Relaxed point defects in YAl2Ge2 (P-3m1)

Each is one defect in a periodic cell, named by the atoms that it adds and removes. Nearby atoms may have rearranged, and its site needn't be the most stable one. Unless it was free, the lattice is the bulk crystal's, which may come from another functional.

One interstitial H atom (Al6Ge6HY3), relaxed in r2SCAN with the lattice free:
16
Lattice="0 -0.0001 6.8587 6.2935 3.6336 0.0001 -6.2935 3.6336 0.0001" pbc="T T T"
Y 2.159 3.456 0.046
Y -6.093 3.698 0.046
Y -2.176 3.698 0.046
H -4.134 4.829 0.435
Ge -0.014 2.45 1.85
Ge 2.159 5.953 1.85
Ge -1.961 6.083 1.85
Al -4.134 4.829 2.334
Al -2.036 1.195 2.596
Al 0.061 4.829 2.596
Al 0.033 2.423 4.432
Al 2.159 6.007 4.432
Al -2.008 6.056 4.432
Ge -4.134 4.828 4.856
Ge -2.036 1.195 5.192
Ge 0.061 4.828 5.192
